Relaxed structures: amorphous Ge5Te88Se7

A learned potential made each cell by melting and quenching, and DFT then relaxed it at 0 K.

A cell of the glass, with its volume free (5 Ge, 7 Se and 88 Te atoms), relaxed in r2SCAN+rVV10:
100
Lattice="15.2697 0 0 0 15.2697 0 0 0 15.2697" pbc="T T T"
Te 0.864 2.045 0.115
Te 7.492 7.39 0.143
Te 9.539 10.478 0.111
Te 9.978 3.484 0.407
Te 1.152 8.574 0.489
Te 3.595 1.657 0.849
Te 4.837 11.169 0.972
Te 3.998 5.657 1.108
Se 13.416 10.294 1.172
Te 1.297 13.287 1.241
Te 6.787 1.623 1.311
Te 11.403 7.361 1.786
Te 13.37 12.889 1.909
Te 6.9 14.219 2.054
Te 0.81 4.506 2.224
Te 9.504 5.516 2.433
Te 7.329 10.905 2.466
Te 13.573 0.676 2.632
Te 10.551 13.036 2.618
Te 2.718 8.446 2.876
Te 0.93 0.077 3.282
Te 3.555 11.635 3.412
Te 13.552 3.962 3.522
Te 5.929 5.277 3.464
Te 13.264 6.767 3.837
Te 6.956 2.647 4.049
Te 4.644 14.205 3.979
Te 10.92 0.264 4.126
Te 2.316 3.293 4.205
Te 10.08 10.709 4.231
Te 6.332 9.072 4.352
Te 12.773 10.088 4.789
Te 8.714 7.741 4.993
Te 1.047 9.069 5
Te 8.137 15.151 4.983
Te 10.954 3.334 5.205
Te 3.688 5.478 5.185
Te 0.592 13.291 5.743
Te 11.473 6.453 6.326
Te 0.66 6.617 6.322
Se 2.987 13.942 6.326
Te 8.09 3.825 6.78
Te 6.779 11.445 6.755
Te 11.995 13.792 6.813
Te 14.016 0.441 6.86
Te 12.48 9.012 7.263
Te 3.856 10.819 7.313
Te 8.267 0.912 7.582
Te 4.189 2.181 7.563
Te 11.824 2.263 7.709
Te 4.465 8.043 7.696
Te 0.745 3.194 7.798
Te 0.663 11.17 7.807
Te 8.32 8.816 8.027
Te 5.877 4.236 8.465
Te 7.509 13.433 8.625
Te 13.607 4.175 8.782
Te 9.82 6.45 8.783
Te 0.213 7.512 9.019
Te 13.337 13.454 9.311
Ge 2.759 7.494 9.586
Te 9.893 12.219 9.557
Te 3.53 1.018 9.954
Ge 3.613 11.317 10.02
Te 1.485 12.806 9.996
Ge 1.271 2.398 10.278
Te 12.798 10.883 10.341
Te 11.143 0.434 10.412
Te 8.369 10.079 10.557
Te 11.726 7.274 10.761
Te 6.897 1.969 10.923
Te 9.531 2.763 11.098
Te 3.493 5.42 11.054
Se 15.149 0.619 11.169
Te 6.291 7.767 11.184
Se 3.19 9.248 11.193
Se 5.202 12.409 11.394
Te 0.993 4.532 11.789
Te 7.964 5.654 11.868
Ge 12.995 1.252 12.111
Te 0.447 7.953 12.337
Te 14.809 11.36 12.45
Te 12.77 3.854 12.473
Te 3.194 13.576 12.741
Te 8.846 13.857 12.822
Te 9.878 7.223 12.99
Te 6.423 0.528 13.323
Se 11.048 10.959 13.288
Te 4.295 2.49 13.59
Te 13.325 7.498 13.614
Te 7.449 11.42 13.804
Te 5.685 8.744 13.867
Ge 13.121 10.153 14.085
Te 0.703 14.794 14.14
Te 12.717 14.935 14.201
Te 2.222 11.218 14.264
Se 2.598 6.933 14.404
Te 5.965 4.941 14.557
Te 10.03 0.186 14.752
Te 12.658 3.821 15.239

A cell of the glass, with its volume free (5 Ge, 7 Se and 88 Te atoms), relaxed in r2SCAN+rVV10:
100
Lattice="15.2862 0 0 0 15.2862 0 0 0 15.2862" pbc="T T T"
Te 9.501 9.137 0.129
Te 0.008 11.049 0.164
Te 1.743 4.445 0.45
Te 6.604 12.784 0.382
Te 13.127 7.262 0.549
Te 9.587 12.469 0.57
Te 8.918 5.026 1.002
Te 10.505 1.409 1.365
Te 3.585 1.008 1.65
Te 12.518 3.547 1.563
Te 0.714 13.292 1.589
Te 0.073 8.369 1.943
Te 6.194 0.427 1.992
Te 3.862 4.11 2.171
Te 4.949 6.827 2.445
Te 14.626 2.293 2.723
Te 11.55 6.443 2.725
Te 13.492 13.964 2.685
Te 9.346 14.296 2.714
Te 10.06 8.876 2.838
Te 12.206 11.305 2.789
Te 6.316 12.793 3.224
Te 8.406 2.93 3.25
Te 6.617 9.866 3.416
Se 0.62 6.246 3.531
Se 2.602 9.562 3.627
Te 13.905 9.855 4.448
Te 2.384 0.549 4.533
Ge 2.054 7.574 4.861
Se 11.729 1.173 5.023
Te 9.958 12.181 4.979
Te 10.109 4.077 5.114
Te 1.54 11.35 5.155
Te 5.424 3.378 5.384
Te 13.978 2.41 5.471
Se 4.225 6.779 5.483
Te 4.906 0.672 5.649
Te 8.843 6.503 5.641
Te 8.235 0.353 5.782
Se 1.315 4.215 6.208
Te 7.091 9.782 6.162
Te 4.022 12.113 6.192
Te 7.562 12.838 6.414
Te 10.114 9.876 6.572
Ge 3.604 4.764 6.695
Te 13.065 5.92 6.709
Te 14.866 13.997 6.707
Te 12.79 11.256 6.773
Se 1.049 8.176 6.947
Ge 10.463 0.866 7.056
Te 1.794 0.202 7.376
Ge 0.25 5.952 7.505
Te 7.315 6.088 7.887
Se 11.125 14.177 8.208
Te 13.494 2.285 8.628
Ge 13.325 14.964 8.618
Te 12.216 7.698 8.695
Te 3.544 11.365 8.797
Te 10.585 2.788 8.868
Te 14.021 9.944 8.929
Te 7.605 2.903 9.014
Te 3.841 8.541 9.114
Te 3.789 5.226 9.252
Te 0.751 12.453 9.546
Te 5.408 14.736 9.517
Te 4.389 2.284 9.717
Te 8.04 0.26 9.775
Te 7.548 10.357 9.897
Te 0.63 5.515 10.077
Te 8.958 6.435 10.173
Te 1.795 1.511 10.451
Te 13.942 13.874 10.898
Te 13.206 5.821 11.041
Te 9.889 9.462 11.14
Te 5.517 8.924 11.32
Te 0.684 8.831 11.548
Te 10.681 12.145 11.65
Te 6.759 5.982 11.76
Te 14.126 1.561 11.942
Te 1.716 11.33 11.973
Te 7.707 12.838 12.197
Te 4.893 13.735 12.16
Te 7.623 3.267 12.422
Te 10.985 0.307 12.617
Te 10.619 3.673 12.937
Te 13.374 8.988 12.883
Te 2.642 1.221 13.074
Te 13.644 4.06 13.284
Te 2.917 4.254 13.277
Te 3.534 7.297 13.476
Te 8.445 15.224 13.639
Te 12.881 11.576 13.708
Te 10.106 6.307 13.927
Te 0.099 0.431 14.194
Te 3.429 10.271 15.007
Te 6.739 3.635 15.116
Te 5.821 6.83 15.051
Te 12.307 14.927 15.11
Te 6.308 9.809 15.231
Te 3.706 13.057 15.151

A cell of the glass, with its volume free (5 Ge, 7 Se and 88 Te atoms), relaxed in r2SCAN+rVV10:
100
Lattice="15.3122 0 0 0 15.3122 0 0 0 15.3122" pbc="T T T"
Te 8.548 7.251 0.096
Se 13.019 8.851 0.106
Te 12.582 12.472 0.124
Te 8.841 12.635 0.888
Te 5.599 0.959 1.242
Ge 9.196 15.197 1.356
Te 5.18 3.749 1.634
Te 11.72 0.585 1.663
Te 14.513 2.729 1.926
Te 10.609 3.107 1.905
Se 4.393 6.742 1.909
Te 2.277 3.308 2.108
Te 10.38 6.712 2.113
Te 1.781 6.443 2.258
Ge 13.884 8.858 2.309
Te 0.94 9.912 2.712
Te 2.592 0.449 2.877
Te 4.63 12.91 2.939
Te 15.281 12.513 2.961
Te 13.966 6.352 3.072
Te 7.441 9.675 3.152
Te 7.534 0.601 3.267
Te 7.31 12.498 3.395
Se 12.206 9.877 3.653
Te 15.257 0.73 3.798
Se 7.896 4.157 4.295
Te 8.692 6.575 4.286
Ge 13.338 11.762 4.541
Te 4.761 6.742 4.609
Te 11.613 13.745 4.642
Te 4.753 9.503 4.695
Te 11.942 3.369 4.807
Te 4.66 0.355 5.199
Te 14.838 7.246 5.635
Ge 9.554 3.521 5.873
Te 9.349 0.874 6.152
Te 4.314 2.937 6.237
Te 7.909 9.257 6.242
Te 2.495 12.708 6.206
Te 2.219 9.942 6.286
Te 0.177 4.726 6.505
Se 14.048 11.114 6.747
Te 14.259 0 6.849
Te 7.353 12.248 6.836
Se 10.922 13.112 7.069
Te 6.893 15.165 7.154
Te 11.634 6.842 7.254
Te 10.5 9.409 7.269
Te 13.073 3.805 7.459
Te 5.432 6.081 7.672
Ge 13.188 13.088 7.811
Te 1.442 0.283 8.048
Te 9.47 5.112 8.002
Te 2.624 6.929 8.335
Te 4.09 12.73 8.581
Te 6.99 7.974 8.828
Te 3.48 9.602 8.806
Te 4.329 2.49 8.991
Te 7.554 2.91 9.003
Te 14.996 7.478 9.011
Te 10.763 1.383 9.63
Te 1.489 2.635 9.726
Te 7.957 11.368 9.7
Te 15.212 10.008 9.964
Te 9.511 14.108 10.027
Te 13.12 12.969 10.384
Te 2.165 13.784 10.511
Te 13.314 0.514 10.666
Te 7.105 0.008 10.806
Te 13.815 3.669 11.232
Te 10.986 4.357 11.275
Te 5.492 11.754 11.261
Te 7.93 4.082 11.496
Te 2.21 5.312 11.522
Te 5.283 8.306 11.55
Te 11.492 7.37 11.631
Te 8.703 7.532 11.754
Te 4.987 5.48 11.873
Se 5.109 2.444 12.109
Te 11.624 10.139 12.4
Te 8.741 10.24 12.417
Te 0.758 0.643 12.482
Te 14.524 9.421 12.603
Te 2.572 11.765 12.619
Te 6.641 13.761 12.991
Te 10.781 0.775 13.458
Te 3.328 1.551 13.615
Te 10.619 13.214 13.604
Te 14.928 12.277 13.886
Te 14.046 3.244 14.123
Te 2.136 4.229 14.172
Te 11.015 3.922 14.321
Te 4.646 8.276 14.376
Te 8.173 1.014 14.515
Te 8.058 4.639 14.731
Te 13.597 6.232 14.862
Te 1.024 7.016 14.879
Te 0.554 14.768 14.987
Te 5.612 10.657 15.226
Te 3.519 12.56 15.212

A cell of the glass, with its volume free (5 Ge, 7 Se and 88 Te atoms), relaxed in r2SCAN+rVV10:
100
Lattice="15.3175 0 0 0 15.3175 0 0 0 15.3175" pbc="T T T"
Te 5.941 7.8 0.33
Te 6.039 14.208 0.253
Te 11.166 0.207 0.607
Te 4.72 5.181 0.61
Te 9.295 6.885 0.632
Te 4.05 0.879 0.783
Te 1.202 2.764 1.251
Te 8.178 3.549 1.333
Te 0.751 8.536 1.342
Te 13.375 12.019 1.34
Te 14.55 0.756 1.362
Te 12.92 5.535 1.885
Te 1.962 12.394 1.93
Te 13.339 8.256 1.982
Se 9.457 12.325 1.963
Te 10.719 2.773 2.074
Te 5.6 12.59 2.52
Se 9.998 7.097 3.144
Ge 11.512 12.529 3.125
Te 4.69 1.372 3.375
Te 2.367 6.355 3.39
Se 8.183 0.28 3.524
Te 6.449 3.613 3.53
Te 5.848 7.725 3.453
Ge 7.913 13.253 3.521
Te 1.472 14.614 3.515
Te 8.291 8.885 3.887
Se 1.269 2.6 4.047
Se 12.103 14.668 4.022
Te 14.575 11.074 4.374
Te 2.861 10.302 4.51
Te 14.129 2.589 4.704
Te 13.506 5.304 4.656
Ge 10.084 0.196 4.932
Te 11.894 10.841 5.07
Te 10.712 2.653 5.419
Te 3.687 4.798 5.371
Te 0.66 7.224 5.41
Te 5.216 11.357 5.534
Te 8.472 12.191 5.815
Te 0.101 13.368 5.773
Te 7.872 5.549 6.165
Te 5.351 6.89 6.259
Se 2.514 8.741 6.538
Te 4.474 13.847 6.666
Te 6.336 1.281 6.825
Te 3.497 1.645 7.168
Te 12.603 7.322 7.226
Te 9.522 14.502 7.264
Te 7.382 3.674 8.084
Te 15.123 4.206 8.064
Te 14.783 9.838 8.146
Te 10.753 1.844 8.2
Te 13.681 12.356 8.181
Te 11.307 5.111 8.304
Te 9.514 9.914 8.303
Te 13.046 0.361 8.775
Te 0.361 1.62 8.835
Te 4.998 10.132 8.967
Te 6.253 13.306 9.248
Te 7.791 7.97 9.307
Te 2.415 11.504 9.309
Te 4.301 5.372 9.393
Te 3.298 2.733 9.706
Te 6.549 0.756 9.827
Te 2.152 7.008 9.924
Te 12.954 8.352 9.859
Te 0.312 13.693 9.971
Te 13.692 4.724 10.355
Te 11.135 10.507 10.398
Te 9.509 6.012 10.667
Ge 3.918 13.089 10.712
Te 10.292 13.689 10.853
Ge 4.991 9.86 11.557
Te 2.528 15.069 11.622
Te 7.87 12.737 11.722
Te 10.31 1.175 11.918
Te 0.98 4.628 11.871
Te 7.61 9.376 12.15
Te 6.531 3.436 12.413
Te 13.64 12.94 12.457
Te 3.194 8.243 12.61
Te 6.104 0.721 12.725
Te 14.976 8.253 12.665
Se 4.748 11.972 12.666
Te 7.864 6.61 13.011
Te 10.19 4.07 13.057
Te 4.154 4.515 13.312
Te 12.3 7.697 13.266
Te 0.814 2.316 13.529
Te 0.438 11.662 13.654
Te 12.688 4.945 13.891
Te 8.852 0.441 14.132
Te 13.373 1.506 14.237
Te 11.603 12.689 14.546
Te 0.754 6.608 14.6
Te 1.941 13.748 14.757
Te 7.527 10.531 14.877
Te 10.088 9.466 15.106
Te 3.736 9.482 15.206

A cell of the glass, with its volume free (5 Ge, 7 Se and 88 Te atoms), relaxed in r2SCAN+rVV10:
100
Lattice="15.3325 0 0 0 15.3325 0 0 0 15.3325" pbc="T T T"
Te 14.4 5.218 0.077
Te 5.11 5.512 0.42
Te 12.366 0.102 0.459
Te 10.037 6.079 0.833
Te 3.366 2.89 0.912
Te 8.219 8.883 0.977
Te 1.295 14.971 1.48
Te 7.96 2.458 1.763
Te 11.85 3.892 1.76
Te 6.519 11.583 1.766
Te 8.314 14.984 1.873
Te 3.524 9.267 2.142
Se 14.41 10.601 2.134
Te 13.649 13.074 2.173
Te 1.175 7.71 2.349
Te 5.573 14.23 2.343
Te 6.991 5.312 2.78
Te 14.185 2.228 2.915
Te 2.514 12.94 3.006
Te 0.597 4.333 3.071
Te 4.651 1.869 3.182
Te 11.02 13.041 3.156
Se 12.891 6.369 3.328
Te 10.771 10.24 3.253
Te 7.362 8.049 3.621
Te 10.364 7.067 3.836
Te 7.556 11.068 4.349
Te 2.342 0.672 4.543
Te 7.721 1.988 4.541
Te 4.579 5.056 4.455
Ge 14.711 10.638 4.489
Ge 14.249 5.277 4.939
Ge 0.678 12.717 4.988
Te 1.059 8.726 5.148
Se 11.133 0.327 5.336
Te 10.283 2.786 5.388
Te 5.021 11.421 5.54
Te 14.931 15.008 5.518
Te 4.33 7.518 5.599
Te 12.418 10.497 5.732
Te 8.772 14.62 5.928
Te 13.457 3.071 6.113
Te 2.146 2.872 6.317
Te 8.376 5.661 6.556
Te 5.528 13.936 6.726
Te 4.86 3.055 7.011
Te 14.674 6.824 7.014
Se 1.972 12.254 6.954
Te 6.573 7.578 7.447
Te 8.272 10.84 7.741
Te 10.073 12.959 7.911
Te 14.195 10.205 8.147
Te 10.892 8.25 8.228
Te 13.203 4.776 8.438
Te 14.099 14.533 8.507
Te 7.82 3.667 8.578
Ge 0.246 12.351 8.627
Ge 6.582 12.589 8.727
Te 4.274 9.595 8.809
Te 2.177 0.465 8.93
Te 4.941 0.988 9.012
Te 1.864 6.999 9.315
Te 2.089 4.282 9.441
Te 11.578 10.391 9.908
Te 6.049 5.165 10.062
Se 7.968 13.931 10.148
Se 4.892 11.74 10.173
Te 10.785 2.432 10.303
Te 10.208 6.558 10.274
Te 15.129 3.158 10.706
Te 7.677 7.575 10.731
Te 1.384 11.919 10.927
Te 3.961 7.884 11.095
Te 13.053 13.941 11.17
Te 9.038 10.45 11.263
Te 14.374 6.49 11.424
Te 8.542 1.451 11.515
Te 2.032 14.8 11.53
Te 15.016 9.373 11.557
Te 5.955 14.333 11.844
Te 12.706 1.2 11.969
Te 5.104 3.09 12.365
Te 1.619 2.242 12.628
Te 10.005 5.029 13.397
Te 3.168 5.496 13.504
Te 7.715 3.182 13.637
Te 12.632 6.541 13.611
Te 10.072 9.326 13.603
Te 6.9 12.66 13.884
Te 14.289 9.908 14.136
Te 11.902 11.316 14.239
Te 3.124 12.294 14.171
Te 0.591 13.774 14.308
Te 4.49 1.141 14.382
Te 14.858 1.206 14.529
Te 6.478 7.702 14.474
Te 1.167 7.108 14.713
Te 3.649 9.629 14.739
Te 9.171 13.941 14.654
Se 11.273 2.341 15.064

A cell of the glass, with its volume free (5 Ge, 7 Se and 88 Te atoms), relaxed in r2SCAN+rVV10:
100
Lattice="15.266 0 0 0 15.266 0 0 0 15.266" pbc="T T T"
Te 1.431 15.15 0.017
Te 6.754 10.269 0.105
Te 10.396 2.743 0.901
Te 5.229 1.963 1.005
Te 3.61 8.134 1.237
Te 14.188 13.254 1.169
Te 9.906 8.976 1.269
Te 11.978 0.332 1.392
Te 2.602 4.995 1.411
Te 12.644 9.472 1.732
Te 7.626 13.828 1.835
Te 13 3.318 2.01
Te 0.698 10.699 2.214
Te 3.21 13.594 2.225
Se 12.58 5.865 2.42
Ge 5.381 15.028 2.39
Te 1.028 2.914 2.49
Te 5.965 7.076 2.51
Te 5.303 11.278 2.921
Te 8.728 2.907 3.25
Te 9.004 5.704 3.241
Te 15.083 7.057 3.247
Ge 13.901 13.431 3.729
Te 2.211 8.661 3.756
Te 11.34 13.001 4.177
Te 10.577 0.495 4.288
Te 9.415 9.563 4.299
Te 4.521 4.18 4.437
Te 12.282 9.972 4.427
Se 14.669 0.291 4.477
Te 6.334 9.093 4.488
Te 0.325 4.676 4.622
Se 5.686 0.384 4.683
Te 11.322 5.859 4.768
Te 3.596 12.287 4.994
Te 3.469 1.607 5.062
Te 0.15 11.837 5.208
Te 7.885 12.91 5.784
Te 3.17 5.962 6.087
Te 7.19 6.056 6.252
Te 7.41 3.048 6.378
Te 0.626 14.608 6.562
Te 8.825 0.369 6.685
Te 0.526 2.234 7.111
Te 12.927 2.399 7.111
Se 12.733 12.009 7.103
Te 4.38 10.426 7.17
Te 9.786 9.219 7.349
Te 13.42 5.582 7.485
Te 9.63 6.285 7.493
Te 14.022 8.384 7.502
Te 1.705 9.066 7.584
Te 10.006 12.324 7.554
Te 9.68 2.997 7.927
Te 5.079 6.775 8.094
Te 4.367 0.269 8.475
Te 7.171 12.433 8.644
Te 3.771 2.919 9.045
Te 4.121 12.221 9.307
Te 1.211 12.168 9.445
Te 0.161 4.379 9.459
Te 13.161 11.812 9.562
Se 12.609 2.303 9.675
Te 2.475 7.618 9.929
Te 6.842 0.16 9.967
Te 13.413 8.984 10.138
Te 9.344 9.217 10.17
Te 12.372 15.071 10.255
Te 1.51 14.815 10.497
Te 6.783 5.19 10.629
Te 6.932 8.127 10.688
Se 10.732 5.936 10.885
Te 1.952 2.685 11.197
Te 14.722 6.212 11.45
Te 6.258 2.366 11.63
Te 7.495 11.758 11.588
Te 9.651 13.553 11.569
Te 3.696 9.516 11.837
Ge 14.494 14.727 11.835
Ge 8.932 4.941 12.113
Te 9.22 2.341 12.195
Ge 12.439 5.31 12.395
Te 3.409 5.325 12.547
Te 5.567 13.601 12.573
Te 1.237 10.922 12.685
Te 13.841 12.533 13.039
Te 12.073 2.837 13.077
Te 12.53 9.124 13.543
Te 14.945 1.401 13.572
Te 5.006 7.374 13.767
Te 9.933 10.082 13.945
Te 3.787 1.029 14.124
Te 4.587 11.482 14.159
Te 1.233 5.395 14.281
Te 10.498 14.205 14.256
Se 12.315 6.684 14.391
Te 8.933 5.965 14.532
Te 0.792 9.267 14.941
Te 8.235 0.395 15.03
Te 6.351 5.109 15.004
